Relaxed structures from a DFT study of the step N-H* + Hf(NEtMe)4 → N-Hf(NEtMe)3* + HNEtMe on α-cristobalite SiO2(101) with 4.9 NH2 per nm²

They can include metastable forms, forms that only their symmetry keeps from distorting, and reference structures, such as a clean host or a free molecule. Many lattices were held, and may come from another functional. Learned potentials proposed many of the starting structures, and made any amorphous part.

A slab (9 C, 47 H, 1 Hf, 11 N, 56 O and 32 Si atoms), relaxed in r2SCAN+rVV10 with the first 40 atoms held:
156
Lattice="12.8567 0 0 -2.0524 12.6918 0 0 0 23" pbc="T T F"
H 7.08 2.814 4.75
H 3.353 5.987 4.75
H -0.375 9.16 4.75
H 8.755 12.333 4.75
H 1.73 0.184 5.224
H 10.859 3.357 5.224
H 7.132 6.53 5.224
H 3.405 9.703 5.224
O 5.86 1.102 6.082
Si 6.589 2.542 6.105
O 2.133 4.275 6.082
Si 2.862 5.715 6.105
O 11.262 7.448 6.082
Si -0.866 8.888 6.105
O 7.535 10.621 6.082
Si 8.264 12.061 6.105
O 9.266 0.518 6.524
O 5.539 3.691 6.524
O 1.812 6.864 6.524
O 10.942 10.037 6.524
Si 2.254 0.294 6.593
O 0 2.816 6.648
Si 11.383 3.467 6.593
O 9.129 5.989 6.648
Si 7.656 6.64 6.593
O 5.402 9.162 6.648
Si 3.929 9.813 6.593
O 1.675 12.335 6.648
O 2.383 1.84 7.04
O 11.512 5.013 7.04
O 7.785 8.186 7.04
O 4.058 11.358 7.04
Si 5.232 0.017 7.095
Si 1.505 3.19 7.095
Si 10.634 6.363 7.095
Si 6.907 9.536 7.095
O 7.806 2.577 7.164
O 4.078 5.75 7.164
O 0.351 8.923 7.164
O 9.48 12.096 7.164
Si 9.104 1.722 7.598
O 10.41 2.672 7.619
Si 5.378 4.894 7.604
O 6.683 5.847 7.618
Si 1.648 8.065 7.603
O 2.955 9.018 7.617
Si 10.778 11.238 7.605
O -0.773 12.192 7.618
O 5.254 0.645 8.58
O 1.546 3.817 8.577
O 10.697 7 8.574
O 6.93 10.164 8.577
O 8.879 1.176 9.103
O 5.194 4.333 9.112
O 1.428 7.498 9.097
O 10.566 10.675 9.105
Si 4.633 0.424 10.049
Si 0.911 3.592 10.038
O 9.251 5.365 10.023
Si 10.05 6.782 10.027
Si 6.301 9.954 10.043
O 0.142 2.167 10.07
O 5.493 8.55 10.091
O 1.796 11.7 10.089
O -0.117 4.796 10.344
O 9.043 7.998 10.338
O 3.62 1.639 10.378
O 5.305 11.186 10.355
Si 9.441 1.349 10.607
Si 5.707 4.53 10.634
Si 1.952 7.66 10.62
Si -1.752 10.836 10.625
O 10.908 0.698 10.73
O 7.187 3.904 10.832
O 3.428 7.017 10.759
O -0.277 10.2 10.763
O 9.563 2.914 11.044
O 5.826 0.453 11.143
Si 12.432 1.087 11.138
O 2.092 3.618 11.146
Si 8.73 4.298 11.115
O 5.805 6.085 11.068
O 2.077 9.215 11.059
O 7.492 9.97 11.132
O -1.648 12.391 11.069
O 11.188 6.743 11.176
Si 4.94 7.459 11.155
Si 1.248 10.605 11.154
Si 3.409 2.754 11.544
Si 8.791 9.086 11.532
Si 5.092 12.285 11.533
O 8.437 0.576 11.617
O 4.704 3.731 11.623
Si -0.347 5.865 11.557
O 0.936 6.873 11.602
O 10.104 10.04 11.62
H 8.693 6.041 12.624
N -0.23 1.76 12.696
N 8.963 5.052 12.684
N 5.139 8.126 12.714
N 1.487 11.266 12.709
H 12.379 2.745 12.794
H 4.97 9.125 12.819
H 1.294 12.258 12.839
N -0.599 5.102 13.044
N 8.434 8.348 13.002
N 4.852 11.52 13.035
N 3.171 2.002 13.055
H 7.455 8.217 13.233
H 2.199 1.915 13.338
H 3.886 11.449 13.338
H 9.342 2.527 13.394
H 8.345 4.643 13.385
H -1.131 8.277 13.37
H 12.257 1.236 13.479
H 0.297 4.953 13.506
H 4.735 7.628 13.496
H 1.151 10.74 13.503
H 9.082 7.894 13.637
H 7.129 1.568 13.835
H 3.756 2.275 13.83
H 5.482 11.699 13.801
H 7.011 3.306 14.109
C 9.01 2.473 14.434
C -0.859 8.345 14.428
C 7.482 2.384 14.471
Hf 10.789 5.162 14.551
H -0.133 7.555 14.649
H -0.367 9.309 14.582
H 9.418 1.522 14.825
H 1.802 4.274 14.934
H 10.086 9.075 15.081
H -0.368 3.03 15.222
N 9.573 3.591 15.173
N 10.078 6.976 15.214
C 10.777 8.251 15.324
H 7.114 2.206 15.485
H 8.187 7.763 15.776
H 2.006 2.787 15.872
C 1.54 3.777 15.873
C 0.026 3.655 16.038
N -0.692 4.918 16.046
H 8.372 6.013 16.005
C 8.896 6.972 16.067
H 11.075 8.414 16.375
C 9.396 3.421 16.606
H 1.982 4.351 16.691
H 8.34 3.465 16.91
H 9.794 2.451 16.951
H -0.187 3.097 16.969
H 9.158 7.145 17.124
H 9.923 4.206 17.157
C -0.434 5.701 17.231
H 0.594 6.093 17.279
H 11.746 6.557 17.272
H -0.592 5.105 18.148

A slab (9 C, 47 H, 1 Hf, 11 N, 56 O and 32 Si atoms), relaxed in rev-vdW-DF2 with the first 40 atoms held:
156
Lattice="12.8567 0 0 -2.0524 12.6918 0 0 0 23" pbc="T T F"
H 7.08 2.814 4.75
H 3.353 5.987 4.75
H -0.375 9.16 4.75
H 8.755 12.333 4.75
H 1.73 0.184 5.224
H 10.859 3.357 5.224
H 7.132 6.53 5.224
H 3.405 9.703 5.224
O 5.86 1.102 6.082
Si 6.589 2.542 6.105
O 2.133 4.275 6.082
Si 2.862 5.715 6.105
O 11.262 7.448 6.082
Si -0.866 8.888 6.105
O 7.535 10.621 6.082
Si 8.264 12.061 6.105
O 9.266 0.518 6.524
O 5.539 3.691 6.524
O 1.812 6.864 6.524
O 10.942 10.037 6.524
Si 2.254 0.294 6.593
O 0 2.816 6.648
Si 11.383 3.467 6.593
O 9.129 5.989 6.648
Si 7.656 6.64 6.593
O 5.402 9.162 6.648
Si 3.929 9.813 6.593
O 1.675 12.335 6.648
O 2.383 1.84 7.04
O 11.512 5.013 7.04
O 7.785 8.186 7.04
O 4.058 11.358 7.04
Si 5.232 0.017 7.095
Si 1.505 3.19 7.095
Si 10.634 6.363 7.095
Si 6.907 9.536 7.095
O 7.806 2.577 7.164
O 4.078 5.75 7.164
O 0.351 8.923 7.164
O 9.48 12.096 7.164
Si 9.105 1.718 7.621
Si 5.378 4.889 7.626
O 6.692 5.847 7.649
Si 1.649 8.06 7.625
O 2.964 9.018 7.649
Si 10.779 11.233 7.627
O -0.764 12.192 7.65
O 10.421 2.672 7.651
O 5.258 0.655 8.591
O 1.54 3.828 8.59
O 10.709 7.003 8.588
O 6.93 10.173 8.589
O 8.863 1.168 9.136
O 5.178 4.316 9.141
O 1.411 7.48 9.125
O 10.551 10.659 9.135
O 9.247 5.347 10.04
Si 10.04 6.782 10.043
Si 4.621 0.426 10.066
O 0.14 2.146 10.088
Si 0.896 3.593 10.059
O 5.49 8.53 10.107
Si 6.288 9.954 10.061
O 1.794 11.682 10.104
O 9.013 8.006 10.326
O 3.582 1.639 10.384
O -0.162 4.787 10.374
O 5.267 11.183 10.37
Si 9.443 1.329 10.651
Si 5.71 4.503 10.672
Si 1.955 7.635 10.656
Si -1.749 10.808 10.664
O 10.91 0.647 10.76
O 3.434 6.961 10.784
O -0.271 10.144 10.791
O 7.193 3.846 10.858
O 9.598 2.899 11.11
O 5.84 6.065 11.118
O 2.115 9.197 11.106
O -1.614 12.37 11.122
O 5.807 0.476 11.185
Si 12.439 1.066 11.178
O 2.074 3.639 11.188
Si 8.735 4.284 11.159
O 11.163 6.762 11.226
Si 4.946 7.437 11.193
O 7.474 9.987 11.174
Si 1.256 10.585 11.191
Si 3.386 2.742 11.581
Si -0.374 5.857 11.609
Si 8.77 9.069 11.561
Si 5.069 12.276 11.574
O 8.433 0.56 11.677
O 4.702 3.71 11.683
O 0.932 6.858 11.659
O 10.101 10.018 11.68
N -0.23 1.748 12.746
N 8.935 5.061 12.735
H 8.666 6.063 12.658
H 12.354 2.737 12.846
N 5.132 8.115 12.762
N 1.484 11.259 12.756
H 4.946 9.123 12.866
H 1.279 12.259 12.881
N 8.399 8.266 13.007
N 3.131 1.956 13.087
N -0.629 5.097 13.11
N 4.813 11.484 13.074
H 7.411 8.198 13.266
H 2.143 1.874 13.351
H 8.283 4.658 13.422
H -1.153 8.314 13.405
H 3.828 11.414 13.356
H 12.253 1.208 13.529
H 9.299 2.54 13.494
H 4.716 7.606 13.543
H 1.124 10.727 13.549
H 0.278 4.956 13.574
H 9.056 7.891 13.696
H 3.704 2.239 13.88
H 5.423 11.696 13.861
H 7.076 1.57 13.954
H 6.955 3.325 14.204
C 8.965 2.493 14.543
C -0.874 8.387 14.468
C 7.431 2.402 14.583
Hf 10.751 5.186 14.626
H -0.379 9.361 14.616
H -0.139 7.594 14.691
H 9.378 1.537 14.944
H 1.733 4.189 14.973
H 10.067 9.129 15.131
N 9.53 3.619 15.279
N 10.059 7.02 15.292
H -0.464 2.994 15.379
C 10.765 8.299 15.378
H 7.062 2.238 15.608
C 1.485 3.737 15.949
H 8.169 7.82 15.882
H 1.936 2.73 15.98
N -0.724 4.934 16.129
H 8.356 6.058 16.119
C -0.031 3.651 16.16
C 8.888 7.023 16.168
H 11.073 8.477 16.433
C 9.354 3.454 16.718
H 1.965 4.342 16.733
H 8.291 3.511 17.029
H 9.743 2.471 17.065
H -0.23 3.138 17.129
H 9.169 7.205 17.227
H 9.897 4.238 17.27
C -0.425 5.758 17.282
H 0.622 6.128 17.297
H 11.774 6.639 17.306
H -0.578 5.195 18.23

A slab (9 C, 47 H, 1 Hf, 11 N, 56 O and 32 Si atoms), relaxed in PBEsol with the first 40 atoms held:
156
Lattice="12.8567 0 0 -2.0524 12.6918 0 0 0 23" pbc="T T F"
H 7.08 2.814 4.75
H 3.353 5.987 4.75
H -0.375 9.16 4.75
H 8.755 12.333 4.75
H 1.73 0.184 5.224
H 10.859 3.357 5.224
H 7.132 6.53 5.224
H 3.405 9.703 5.224
O 5.86 1.102 6.082
Si 6.589 2.542 6.105
O 2.133 4.275 6.082
Si 2.862 5.715 6.105
O 11.262 7.448 6.082
Si -0.866 8.888 6.105
O 7.535 10.621 6.082
Si 8.264 12.061 6.105
O 9.266 0.518 6.524
O 5.539 3.691 6.524
O 1.812 6.864 6.524
O 10.942 10.037 6.524
Si 2.254 0.294 6.593
O 0 2.816 6.648
Si 11.383 3.467 6.593
O 9.129 5.989 6.648
Si 7.656 6.64 6.593
O 5.402 9.162 6.648
Si 3.929 9.813 6.593
O 1.675 12.335 6.648
O 2.383 1.84 7.04
O 11.512 5.013 7.04
O 7.785 8.186 7.04
O 4.058 11.358 7.04
Si 5.232 0.017 7.095
Si 1.505 3.19 7.095
Si 10.634 6.363 7.095
Si 6.907 9.536 7.095
O 7.806 2.577 7.164
O 4.078 5.75 7.164
O 0.351 8.923 7.164
O 9.48 12.096 7.164
Si 9.107 1.72 7.618
O 10.419 2.673 7.639
Si 5.38 4.892 7.621
O 6.691 5.847 7.637
Si 1.651 8.064 7.619
O 2.962 9.019 7.636
Si 10.781 11.236 7.623
O -0.766 12.193 7.637
O 5.257 0.646 8.588
O 1.525 3.822 8.589
O 10.71 6.982 8.59
O 6.932 10.161 8.589
O 8.881 1.196 9.142
O 5.189 4.347 9.145
O 1.43 7.509 9.129
O 10.566 10.689 9.14
Si 10.043 6.784 10.046
Si 4.62 0.432 10.06
O 0.121 2.168 10.103
Si 0.892 3.601 10.062
O 9.228 5.369 10.07
O 5.471 8.549 10.11
Si 6.291 9.953 10.059
O 1.77 11.707 10.108
O 9.042 8.03 10.301
O 3.603 1.66 10.364
O -0.145 4.803 10.39
O 5.293 11.198 10.357
Si 9.418 1.367 10.669
Si 5.687 4.542 10.684
Si 1.938 7.68 10.667
Si 11.083 10.848 10.678
O 10.887 0.708 10.822
O 3.414 7.025 10.84
O -0.295 10.207 10.846
O 7.169 3.908 10.901
O 9.546 2.928 11.139
O 5.793 6.097 11.141
O 2.073 9.237 11.12
O -1.665 12.402 11.147
O 5.804 0.469 11.171
Si 12.42 1.111 11.209
O 2.079 3.641 11.173
Si 8.712 4.324 11.198
O 11.165 6.765 11.222
Si 4.932 7.483 11.219
O 7.472 9.969 11.172
Si 1.238 10.633 11.213
Si 8.775 9.063 11.547
Si 3.387 2.747 11.565
Si -0.37 5.875 11.613
Si 5.065 12.277 11.561
O 8.408 0.58 11.678
O 4.684 3.731 11.68
O 0.916 6.892 11.655
O 10.078 10.041 11.678
H 8.659 6.098 12.698
N -0.196 1.806 12.761
N 8.945 5.093 12.764
N 5.17 8.183 12.768
H 5.004 9.2 12.85
N 1.513 11.322 12.762
H -0.442 2.805 12.85
H 1.318 12.331 12.868
N 8.401 8.213 12.966
N 4.78 11.462 13.042
N 3.106 1.937 13.051
N -0.626 5.133 13.121
H 7.405 8.192 13.221
H 2.101 1.865 13.272
H 3.776 11.401 13.272
H -1.101 8.332 13.428
H 9.349 2.577 13.528
H 8.33 4.669 13.476
H 12.28 1.289 13.556
H 0.275 5.031 13.609
H 4.749 7.702 13.564
H 1.143 10.81 13.565
H 9.051 7.899 13.699
H 3.639 2.238 13.867
H 5.342 11.704 13.857
H 7.193 1.498 14.062
H 6.99 3.254 14.243
C -0.871 8.429 14.503
C 9.033 2.536 14.586
Hf 10.75 5.255 14.62
H -0.373 9.402 14.65
C 7.516 2.372 14.653
H -0.154 7.634 14.777
H 9.5 1.609 15
H 1.706 4.165 15.016
H 10.04 9.182 15.058
N 9.548 3.695 15.289
N 10.049 7.082 15.272
H 12.335 3.062 15.449
C 10.734 8.361 15.353
H 7.167 2.231 15.69
H 8.135 7.84 15.826
C 1.436 3.778 16.015
H 1.869 2.767 16.113
N -0.737 5.027 16.129
H 8.378 6.092 16.121
C 8.881 7.076 16.137
C -0.076 3.738 16.211
H 10.99 8.567 16.42
C 9.36 3.571 16.722
H 1.922 4.421 16.768
H 8.294 3.638 17.026
H 9.744 2.596 17.101
H -0.299 3.264 17.196
C -0.428 5.877 17.25
H -1.032 6.799 17.213
H 9.153 7.302 17.192
H 9.904 4.37 17.257
H 0.64 6.184 17.29
H -0.646 5.368 18.218
